Relaxed crystal structures

NdZn3As3 (Ama2), relaxed in r2SCAN:
{"group": "Ama2", "cell": {"a": 20.487, "b": 7.211, "c": 4.15}, "sites": [["Nd", "4a", 0, 0, 0], ["Zn", "4b", 0.25, 0.1922, 0.4119], ["Zn", "8c", 0.1304, 0.3321, 0.0061], ["As", "4b", 0.25, 0.3611, 0.9065], ["As", "8c", 0.0881, 0.1661, 0.5028]]}

Sr5Zn6As8 (C2/m), relaxed in r2SCAN:
{"group": "C2/m", "cell": {"a": 16.31, "b": 4.26, "c": 12.903, "beta": 92.73}, "sites": [["Sr", "2d", 0, 0.5, 0.5], ["Sr", "4i", 0.8732, 0, 0.0369], ["Sr", "4i", 0.0964, 0, 0.2519], ["Zn", "4i", 0.4095, 0, 0.2358], ["Zn", "4i", 0.7693, 0, 0.2608], ["Zn", "4i", 0.8198, 0, 0.4849], ["As", "4i", 0.523, 0, 0.0939], ["As", "4i", 0.2656, 0, 0.1529], ["As", "4i", 0.9231, 0, 0.3435], ["As", "4i", 0.6715, 0, 0.4067]]}
